Relaxed structures: amorphous La35Te65 oxide

A learned potential made each cell by melting and quenching, and DFT then relaxed it at 0 K.

A cell of the glass, with its volume free (La12O64Te23), relaxed in r2SCAN+rVV10:
99
Lattice="11.884 0 0 0 11.884 0 0 0 11.884" pbc="T T T"
La 4.453 11.697 0.144
O 3.96 5.943 0.191
O 11.759 9.495 0.154
Te 10.151 8.587 0.43
La 10.636 4.439 0.947
O 11.28 2.172 1.037
O 0.19 6.333 1.043
Te 8.075 1.062 1.241
O 6.879 11.42 1.165
Te 4.207 6.509 1.918
O 2.631 7.749 1.931
O 9.479 0.064 1.956
O 0.469 11.801 1.978
O 5.021 9.827 2.058
O 4.254 0.855 2.195
O 9.753 9.015 2.196
Te 6.86 9.762 2.328
Te 0.674 1.776 2.413
O 8.839 4.344 2.486
Te 2.259 9.547 2.607
O 11.861 4.177 2.911
O 3.139 5.329 2.87
O 0.556 8.947 3.026
O 6.178 5.083 3.242
Te 7.905 5.835 3.256
La 0.997 6.308 3.411
La 10.74 10.694 3.6
O 11.37 1.564 3.873
O 7.228 10.707 3.884
Te 4.246 0.457 4.003
O 2.352 0.667 4.065
O 10.51 6.332 4.152
O 6.626 7.905 4.251
O 3.043 9.213 4.254
O 4.845 2.096 4.645
La 10.379 3.736 4.613
O 8.254 5.145 4.969
Te 4.983 7.357 5.075
O 9.703 8.952 5.134
O 0.735 10.71 5.278
La 6.216 3.829 5.437
O 1.046 4.845 5.592
O 0.414 7.726 5.63
O 8.328 2.276 5.721
Te 10.457 7.353 5.734
Te 1.176 0.546 5.886
Te 2.316 3.471 5.855
La 7.412 9.574 6.089
O 3.884 4.384 6.222
O 4.986 8.847 6.223
O 5.709 6.122 6.263
O 9.982 11.728 6.308
O 2.906 0.142 6.631
La 2.591 9.482 6.649
O 10.909 2.747 6.693
O 2.83 6.974 6.879
Te 9.365 1.861 7.237
O 7.795 7.464 7.186
O 6.439 11.143 7.612
O 2.034 2.982 7.658
Te 1.167 6.622 7.729
Te 10.721 10.575 7.681
O 0.528 11.867 7.694
Te 5.633 0.937 7.776
O 6.058 3.642 7.851
O 8.906 9.827 7.972
O 8.75 3.675 8.086
O 1.087 8.414 8.294
La 4.466 5.589 8.366
O 7.16 1.474 8.833
Te 8.31 7.048 8.889
O 2.863 10.366 8.903
La 2.247 1.029 9.112
O 2.168 5.862 9.211
O 4.607 0.689 9.278
Te 7.266 3.551 9.302
O 7.023 5.677 9.262
O 4.62 7.824 9.279
O 10.401 11.448 9.333
Te 11.648 3.745 9.646
La 7.942 10.953 9.808
O 7.361 8.319 9.917
O 0.184 1.97 10.025
O 4.906 3.883 10.18
O 11.51 6.513 10.196
Te 1.991 9.562 10.339
O 10.072 3.806 10.623
O 5.834 10.224 10.657
Te 5.379 8.406 10.843
O 1.712 11.319 11.04
O 0.893 4.36 11.198
Te 1.163 6.325 11.219
O 3.211 1.891 11.348
O 8.713 0.925 11.384
O 3.573 9.294 11.446
O 9.2 10.011 11.543
La 11.135 0.052 11.639
O 5.912 1.824 11.833
Te 4.536 3.135 11.858

A cell of the glass, with its volume free (La12O64Te23), relaxed in r2SCAN+rVV10:
99
Lattice="11.8915 0 0 0 11.8915 0 0 0 11.8915" pbc="T T T"
O 9.444 1.895 0.181
Te 8.146 11.152 0.257
O 11.225 4.001 0.369
Te 11.246 2.031 0.622
Te 0.186 5.714 0.638
O 6.434 11.774 0.739
O 10.394 9.427 0.839
O 3.809 11.692 0.835
O 6.042 5.948 1.033
La 8.673 7.899 1.223
Te 3.371 2.025 1.259
Te 2.237 10.679 1.275
O 10.542 6.315 1.51
O 3.333 4.081 1.729
Te 8.148 2.101 2.495
Te 11.13 9.911 2.524
O 4.672 1.834 2.563
O 7.744 3.917 2.565
O 0.618 4.946 2.595
O 7.451 10.041 2.606
O 10.436 11.651 2.609
O 1.833 11.73 2.737
O 9.992 2.512 2.808
Te 6.257 5.733 2.851
O 8.008 6.436 3.012
La 5.324 11.443 3.05
Te 2.341 4.627 3.339
O 3.807 9.647 3.348
O 5.64 7.513 3.389
O 9.776 8.88 3.376
La 9.993 4.961 3.586
Te 3.602 7.82 3.657
O 1.832 2.965 3.907
O 1.444 7.884 3.933
O 7.899 1.581 4.294
Te 7.927 9.538 4.373
La 10.463 0.868 4.739
O 10.985 6.56 4.938
O 11.735 10.501 4.931
O 6.374 10.55 5.027
O 4.993 1.05 5.109
Te 5.22 2.91 5.146
O 8.943 10.938 5.082
O 10.803 3.488 5.436
O 8.431 4.982 5.513
O 3.764 7.669 5.506
Te 1.534 11.06 5.499
O 0.886 0.935 5.648
O 1.616 5.602 5.636
Te 0.666 7.269 5.586
O 3.668 3.639 5.908
Te 7.339 6.439 5.987
O 5.778 5.445 6.272
La 1.38 3.099 6.373
La 7.165 0.387 6.497
O 6.069 2.637 6.82
O 9.708 0.366 7.108
Te 10.013 4.102 7.101
O 8.735 2.752 7.29
La 3.669 5.933 7.296
O 1.338 10.718 7.342
Te 10.043 10.429 7.632
O 7.799 6.649 7.763
O 11.308 2.951 7.944
O 8.198 10.175 7.915
O 11.812 6.604 8.006
Te 4.253 10.302 8.015
O 5.368 11.838 7.965
O 2.054 4.611 8.269
Te 6.604 3.777 8.453
O 3.251 8.112 8.652
O 1.77 2.063 8.805
O 4.799 4.178 8.846
O 6.859 2.047 9.196
O 10.027 8.424 9.222
O 5.514 9.521 9.182
O 10.689 11.217 9.244
La 9.447 1.595 9.38
La 7.578 8.277 9.424
Te 11.715 7.663 9.488
O 3.379 11.063 9.52
La 1.101 11.844 9.533
Te 1.104 3.665 9.628
O 9.289 4.046 9.775
O 5.382 6.922 10.024
La 5.475 0.499 10.423
Te 3.945 8.072 10.419
O 7.891 11.862 10.413
O 6.759 4.316 10.618
O 11.649 1.744 10.688
O 11.253 6.287 10.775
O 2.877 6.646 11.035
O 8.375 6.608 11.024
O 2.292 3.721 11.082
La 4.459 4.819 11.243
Te 8.467 4.746 11.29
O 7.605 9.415 11.611
O 4.595 2.325 11.744
O 1.146 11.489 11.877

A cell of the glass, with its volume free (La12O62Te22), relaxed in r2SCAN+rVV10:
96
Lattice="11.7599 0 0 0 11.7599 0 0 0 11.7599" pbc="T T T"
O 4.901 7.29 0.041
O 6.971 9.704 0.116
O 2.087 0.022 0.19
O 6.808 2.856 0.301
O 0.566 5.349 0.345
Te 4.117 3.18 0.748
Te 5.614 0.248 0.891
O 4.937 4.814 1.204
Te 10.441 5.383 1.188
La 2.752 6.324 1.22
Te 8.343 2.726 1.38
O 11.541 11.716 1.544
O 8.476 4.615 1.628
O 4.539 10.638 1.6
O 10.833 3.61 1.726
O 7.206 6.797 1.699
O 0.563 8.181 1.654
La 1.953 10.101 1.746
O 4.631 1.656 1.899
O 2.715 3.644 1.88
La 5.957 8.625 2.149
La 0.82 2.051 2.248
O 3.552 8.075 2.588
Te 10.157 11.376 2.796
O 6.823 3.212 3.08
O 1.3 6.134 3.177
O 2.204 0.091 3.369
Te 0.199 7.653 3.412
O 7.643 9.638 3.426
O 11.27 10.07 3.599
La 7.199 5.582 3.719
O 10.621 1.152 3.775
O 7.298 0.591 3.904
O 5.557 7.138 4.128
O 1.417 8.665 4.46
Te 6.619 2.161 4.64
O 1.049 3.138 4.577
O 9.112 6.524 4.581
Te 3.742 7.606 4.571
Te 3.549 11.746 4.669
O 4.217 9.435 4.847
Te 7.501 10.385 5.115
O 3.185 1.771 5.298
Te 0.056 4.913 5.339
O 9.309 10.928 5.259
O 8.145 2.926 5.39
La 0.107 10.354 5.9
O 7.774 8.59 5.996
O 2.391 11.034 5.96
O 0.388 0.968 6.118
Te 9.545 7.565 6.063
Te 1.604 2.387 6.24
O 1.689 5.187 6.201
O 6.168 5.107 6.282
La 9.758 1.514 6.367
O 11.224 3.635 6.627
O 11.026 6.279 6.567
O 4.177 7.466 6.692
O 7.507 0.542 7.121
O 8.581 6.531 7.322
O 4.72 0.174 7.369
O 3.954 3.75 7.51
La 3.559 9.681 7.464
Te 5.795 3.985 7.735
La 6.41 7.426 7.722
O 1.056 8.828 7.693
O 10.461 11.271 7.768
O 6.01 9.747 8.042
La 2.999 5.835 8.062
Te 6.27 11.619 8.369
O 9.719 2.78 8.538
La 10.038 5.286 8.686
O 5.473 5.451 8.927
O 10.378 7.867 8.945
O 0.793 6.269 9.082
O 3.836 7.875 9.243
Te 0.413 8.113 9.339
O 0.626 0.433 9.458
O 7.901 4.313 9.59
O 8.565 10.169 9.558
O 2.871 10.528 9.59
Te 10.659 11.137 9.612
Te 8.412 2.434 9.844
O 7.36 7.579 10.046
Te 2.419 0.494 10.197
O 9.676 0.75 10.331
O 2.701 4.792 10.584
Te 0.96 4.119 10.666
Te 4.212 8.795 10.839
Te 8.379 8.913 10.925
O 4.807 0.502 11.019
O 9.817 5.637 11.205
O 9.355 2.928 11.445
La 6.786 5.624 11.489
O 1.259 2.56 11.594
O 2.557 8.507 11.676

A cell of the glass, with its volume free (La12O62Te22), relaxed in r2SCAN+rVV10:
96
Lattice="11.834 0 0 0 11.834 0 0 0 11.834" pbc="T T T"
O 5.494 8.141 0.017
O 1.95 10.599 0.02
O 6.026 1.006 0.2
La 4.256 10.018 0.385
Te 4.752 2.476 0.502
O 3.143 4.344 0.773
O 0.258 4.892 0.76
Te 1.046 0.051 1.006
Te 7.209 7.399 1.069
O 3.471 1.503 1.437
Te 1.511 3.669 1.452
O 11.452 10.784 1.464
O 8.552 6.09 1.703
O 0.686 8.035 1.683
O 5.929 3.148 1.797
O 5.909 6.233 1.828
La 7.805 1.427 1.852
O 9.167 3.379 1.919
Te 2.382 7.249 1.853
O 3.505 8.663 2.377
O 8.149 10.951 2.416
O 4.892 11.203 2.441
O 1.987 11.377 2.749
O 10.051 1.178 3.201
O 1.75 4.283 3.184
O 6.348 8.828 3.331
Te 10.479 2.998 3.377
La 7.34 4.911 3.378
Te 3.629 0.198 3.585
La 10.607 10.671 3.68
Te 6.902 10.527 3.792
Te 11.72 6.916 3.916
O 1.829 7.204 3.933
O 6.997 1.689 3.971
O 9.06 6.542 4.326
O 9.188 3.63 4.571
La 4.3 8.236 4.639
O 11.323 8.604 4.601
O 8.522 9.996 4.867
O 3.731 10.64 4.874
O 6.248 6.628 5.025
O 5.766 3.943 5.142
O 11.53 2.715 5.322
O 0.127 5.683 5.343
O 0.052 11.694 5.391
La 2.124 4.378 5.501
O 3.84 5.997 5.619
O 2.223 1.893 5.655
Te 6.87 2.006 5.826
Te 8.39 7.11 5.962
O 5.302 1.063 6.118
O 6.257 9.781 6.267
O 8.032 0.374 6.357
Te 0.606 1.364 6.392
Te 5.5 5.383 6.365
O 7.961 5.334 6.518
La 10.257 4.422 6.714
Te 7.958 10.389 6.845
O 10.102 6.874 6.863
O 3.538 8.746 6.999
O 4.035 3.95 7.272
Te 0.677 10.056 7.408
La 4.38 11.125 7.369
O 1.929 11.444 7.406
O 0.821 4.284 7.688
O 8.973 2.931 8.094
O 11.055 11.174 8.09
O 6.278 2.589 8.476
O 6.82 10.793 8.518
Te 3.278 8.016 8.743
O 8.437 7.706 8.752
Te 4.32 3.174 8.949
O 4.875 7 9.047
Te 10.238 7.245 9.011
Te 7.692 3.885 9.077
O 10.068 5.342 9.138
O 1.201 9.383 9.062
Te 0.954 4.615 9.547
O 4.137 9.526 9.498
O 4.818 0.409 9.61
O 2.857 4.605 9.688
O 0.83 6.451 9.655
La 6.594 8.5 9.75
Te 10.401 11.73 9.867
O 5.369 4.341 9.993
Te 6.595 0.253 10.126
O 10.309 10.031 10.547
O 0.003 0.611 10.791
O 8.22 3.3 10.789
O 10.215 7.237 11.005
O 6.499 10.491 11.117
O 7.29 6.459 11.226
La 0.374 8.608 11.268
La 4.545 5.979 11.435
O 2.729 7.749 11.735
La 9.625 5.072 11.815

A cell of the glass, with its volume free (La12O64Te23), relaxed in r2SCAN+rVV10:
99
Lattice="11.878 0 0 0 11.878 0 0 0 11.878" pbc="T T T"
Te 7.791 4.052 0.005
O 0.862 5.348 0.425
Te 1.293 7.163 0.62
La 5.341 10.374 0.593
O 0.363 11.205 0.688
O 9.829 9.917 0.773
O 3.164 11.31 1.042
O 8.788 5.083 1.203
O 4.109 5.529 1.292
O 6.714 3.414 1.376
O 11.546 7.563 1.449
La 8.422 7.969 1.403
O 4.646 8.138 1.373
Te 1.821 0.589 1.577
O 10.975 2.846 1.814
O 7.046 9.804 1.928
Te 11.155 10.388 2.046
Te 4.836 2.066 2.051
O 5.814 0.49 2.203
La 11.015 5.189 2.172
O 10.143 0.051 2.46
Te 4.59 6.737 2.629
O 6.433 6.415 2.768
O 3.281 1.431 2.974
O 8.55 2.073 3.151
O 1.146 11.699 3.167
O 9.225 6.484 3.331
La 7.873 11.478 3.255
Te 10.431 2.083 3.42
O 9.229 9.221 3.538
O 5.512 2.907 3.621
La 7.706 4.393 3.595
O 0.78 5.581 3.915
O 10.096 3.935 4.157
O 1.153 2.908 4.405
O 2.839 8.904 4.491
Te 2.172 4.45 4.61
Te 4.628 10.07 4.679
Te 8.812 7.865 4.794
Te 1.01 8.599 4.752
O 6.398 10.848 4.995
La 1.699 0.726 5.377
O 10.535 7.453 5.466
Te 5.492 2.088 5.593
O 3.726 2.759 5.644
O 3.793 11.471 5.561
O 8.641 0.492 5.687
O 0.505 10.145 5.708
O 6.563 3.642 5.773
La 11.083 5.22 5.937
O 11.424 1.087 6.227
O 8.496 5.306 6.158
O 3.921 6.193 6.317
O 1.056 7.551 6.313
O 4.979 9.044 6.267
O 8.944 9.155 6.316
O 1.591 4.711 6.396
Te 5.412 7.068 6.91
Te 9.771 1.135 7.045
La 7.455 10.589 7.115
La 11.006 9.078 7.528
Te 7.709 4.39 7.585
O 2.316 1.722 7.656
O 5.172 2.157 7.656
Te 3.485 3.136 7.847
O 9.874 11.337 7.918
O 10.67 3.875 7.958
O 6.158 5.396 8.008
La 2.065 6.545 8.206
O 11.361 6.486 8.29
O 4.47 7.603 8.511
O 1.613 8.985 8.605
O 7.434 0.556 8.714
O 6.18 9.598 8.811
O 8.787 5.459 8.919
Te 4.348 9.815 8.908
O 8.777 9.247 9.123
O 1.234 11.594 9.303
Te 0.41 1.435 9.374
Te 10.698 5.088 9.376
O 1.109 4.368 9.463
O 3.647 2.93 9.807
Te 7.908 7.734 9.854
O 11.24 9.736 9.912
O 4.765 11.644 9.908
Te 6.178 1.034 10.002
O 3.179 5.62 10.241
O 10.692 1.05 10.307
Te 1.184 9.804 10.256
O 4.05 9.122 10.629
La 9.393 11.109 10.566
O 0.971 7.632 10.72
O 1.308 2.069 10.898
Te 2.332 3.938 10.883
O 9.265 7.24 11.019
La 4.88 6.808 11.136
O 6.719 5.409 11.223
O 7.078 0.06 11.344
O 6.904 8.475 11.329

A cell of the glass, with its volume free (La12O62Te22), relaxed in r2SCAN+rVV10:
96
Lattice="11.936 0 0 0 11.936 0 0 0 11.936" pbc="T T T"
O 4.215 1.731 0.143
O 3.148 6.35 0.226
O 7.028 1.573 0.343
Te 0.046 1.91 0.395
O 11.799 10.225 0.772
Te 5.513 0.666 0.898
La 10.888 7.425 1.29
O 10.507 2.592 1.413
O 10.06 5.168 1.365
O 7.719 11.125 1.411
O 1.124 4.803 1.552
O 8.348 7.357 1.735
Te 2.357 3.477 2.063
La 8.679 1.284 2.196
O 0.972 2.107 2.207
O 1.2 8.428 2.191
Te 7.735 5.682 2.401
O 10.679 0.034 2.498
Te 11.765 10.498 2.708
O 10.435 9.207 2.857
Te 7.86 10.036 2.928
La 11.186 4.164 3.249
O 6.252 6.384 3.307
O 11.778 6.405 3.341
O 6.031 10.057 3.43
Te 1.696 7.142 3.451
O 6.919 2.227 3.699
O 8.923 5.469 3.832
O 2.018 3.742 3.931
O 8.243 11.572 4.032
O 9.539 2.658 4.18
O 3.204 8.32 4.247
Te 3.099 10.779 4.553
La 5.482 8.009 4.665
O 3.479 0.711 4.806
Te 7.931 3.24 5.003
O 0.819 8.002 5.022
La 6.096 0.219 5.178
O 7.874 8.507 5.201
Te 9.755 8.151 5.276
O 10.258 9.906 5.597
O 4.544 10.266 5.653
O 1.799 10.417 5.896
La 2.946 2.813 5.997
O 7.924 1.796 6.203
O 4.458 4.737 6.322
La 9.496 11.922 6.416
O 0.616 3.75 6.469
Te 0.112 5.558 6.544
Te 1.976 8.323 6.545
O 9.633 4.217 6.677
O 1.887 6.234 6.678
O 5.217 1.837 6.774
O 7.309 11.103 6.774
O 5.769 7.182 6.978
O 11.664 0.738 7.127
O 9.541 7.696 7.116
O 2.369 1.207 7.629
O 6.987 4.57 7.567
O 0.507 8.48 7.636
La 7.445 9.072 7.696
Te 5.226 5.522 7.792
Te 8.81 5.191 8.045
Te 1.101 11.819 8.141
Te 6.149 2.057 8.377
O 11.521 5.632 8.356
La 11.426 2.806 8.556
O 9.668 10.134 8.575
O 9.239 0.864 8.836
O 4.888 3.322 8.982
O 1.564 3.672 9.245
O 5.16 0.697 9.344
O 9.197 3.882 9.326
La 10.819 8.064 9.257
O 3.044 6.415 9.456
O 7.965 7.673 9.484
O 0.66 0.966 9.649
O 7.337 10.662 9.733
Te 4.733 10.724 9.88
La 2.998 2.002 10.004
O 0.219 10.044 10.044
Te 9.079 11.317 9.96
O 2.988 11.366 10
O 3.778 8.858 10.674
La 1.224 5.244 10.816
Te 4.201 7.002 10.792
O 10.682 5.862 10.887
O 11.281 3.286 11.039
O 0.564 7.789 11.321
O 7.976 5.863 11.411
Te 7.808 7.769 11.371
Te 9.557 4.478 11.536
O 9.534 8.5 11.455
Te 1.271 9.554 11.475
O 5.249 11.017 11.687
O 1.717 2.861 11.902
